Relaxed crystal structures

KTlTe (Pnma), relaxed in r2SCAN+rVV10:
{"group": "Pnma", "cell": {"a": 7.942, "b": 5.05, "c": 11.029}, "sites": [["K", "4c", 0.0323, 0.25, 0.6847], ["Tl", "4c", 0.1694, 0.25, 0.0731], ["Te", "4c", 0.7686, 0.25, 0.1093]]}

RbKPt (Pnma), relaxed in r2SCAN+rVV10:
{"group": "Pnma", "cell": {"a": 8.167, "b": 5.018, "c": 9.574}, "sites": [["Rb", "4c", 0.0236, 0.25, 0.6813], ["K", "4c", 0.1522, 0.25, 0.0732], ["Pt", "4c", 0.761, 0.25, 0.1117]]}

KTlTe (Pnma), relaxed in r2SCAN+rVV10:
{"group": "Pnma", "cell": {"a": 7.353, "b": 5.501, "c": 10.698}, "sites": [["K", "4c", 0.1781, 0.25, 0.0985], ["Tl", "4c", 0.5001, 0.25, 0.8177], ["Te", "4c", 0.2059, 0.25, 0.4178]]}

KPbSb (Pnma), relaxed in r2SCAN:
{"group": "Pnma", "cell": {"a": 8.412, "b": 4.686, "c": 11.93}, "sites": [["K", "4c", 0.1399, 0.25, 0.1292], ["Pb", "4c", 0.493, 0.25, 0.8711], ["Sb", "4c", 0.2235, 0.25, 0.4261]]}

KPbAs (Pnma), relaxed in r2SCAN+rVV10:
{"group": "Pnma", "cell": {"a": 7.875, "b": 4.405, "c": 11.284}, "sites": [["K", "4c", 0.1333, 0.25, 0.1281], ["Pb", "4c", 0.4892, 0.25, 0.8674], ["As", "4c", 0.2196, 0.25, 0.4323]]}

KPbBi (Pnma), relaxed in r2SCAN+rVV10:
{"group": "Pnma", "cell": {"a": 8.35, "b": 4.696, "c": 12.005}, "sites": [["K", "4c", 0.1502, 0.25, 0.1302], ["Pb", "4c", 0.497, 0.25, 0.8693], ["Bi", "4c", 0.2322, 0.25, 0.4216]]}

KPbSb (Pnma), relaxed in r2SCAN+rVV10:
{"group": "Pnma", "cell": {"a": 8.1, "b": 5.204, "c": 10.044}, "sites": [["K", "4c", 0.0122, 0.25, 0.187], ["Pb", "4c", 0.1607, 0.25, 0.5717], ["Sb", "4c", 0.2838, 0.25, 0.8971]]}

KInTe (Pnma), relaxed in r2SCAN:
{"group": "Pnma", "cell": {"a": 8.103, "b": 4.391, "c": 13.126}, "sites": [["K", "4c", -0.0132, 0.25, 0.6912], ["In", "4c", 0.2041, 0.25, 0.0412], ["Te", "4c", 0.8457, 0.25, 0.1205]]}

RbKAs (R-3m), relaxed in r2SCAN:
{"group": "R-3m", "cell": {"a": 5.851, "c": 21.985}, "sites": [["Rb", "6c", 0, 0, 0.1394], ["K", "6c", 0, 0, 0.2972], ["As", "6c", 0, 0, 0.4415]]}

CsKSb (R-3m), relaxed in r2SCAN+rVV10:
{"group": "R-3m", "cell": {"a": 6.322, "c": 23.418}, "sites": [["Cs", "6c", 0, 0, 0.1394], ["K", "6c", 0, 0, 0.2944], ["Sb", "6c", 0, 0, 0.4375]]}

RbKAs (R-3m), relaxed in r2SCAN:
{"group": "R-3m", "cell": {"a": 5.683, "c": 23.033}, "sites": [["K", "6c", 0, 0, 0.1433], ["Rb", "6c", 0, 0, 0.2965], ["As", "6c", 0, 0, 0.4441]]}

CsKSb (R-3m), relaxed in r2SCAN+rVV10:
{"group": "R-3m", "cell": {"a": 5.986, "c": 25.692}, "sites": [["K", "6c", 0, 0, 0.1463], ["Cs", "6c", 0, 0, 0.2963], ["Sb", "6c", 0, 0, 0.4431]]}

CsKAs (R-3m), relaxed in r2SCAN:
{"group": "R-3m", "cell": {"a": 5.75, "c": 24.097}, "sites": [["K", "6c", 0, 0, 0.1456], ["Cs", "6c", 0, 0, 0.2961], ["As", "6c", 0, 0, 0.4468]]}

CsKAs (R-3m), relaxed in r2SCAN+rVV10:
{"group": "R-3m", "cell": {"a": 5.693, "c": 23.875}, "sites": [["K", "6c", 0, 0, 0.1465], ["Cs", "6c", 0, 0, 0.2964], ["As", "6c", 0, 0, 0.4465]]}

CsKAs (P4/mbm), relaxed in r2SCAN+rVV10:
{"group": "P4/mbm", "cell": {"a": 8.292, "c": 7.506}, "sites": [["K", "4g", 0.1901, 0.6901, 0], ["Cs", "4h", 0.2779, 0.7779, 0.5], ["As", "4e", 0, 0, 0.1726]]}

CsKAs (P63/mmc), relaxed in r2SCAN+rVV10:
{"group": "P6_3/mmc", "cell": {"a": 5.624, "c": 16.309}, "sites": [["Cs", "4f", "1/3", "2/3", 0.05], ["K", "2b", 0, 0, 0.25], ["K", "2c", "1/3", "2/3", 0.25], ["As", "4f", "1/3", "2/3", 0.6716]]}
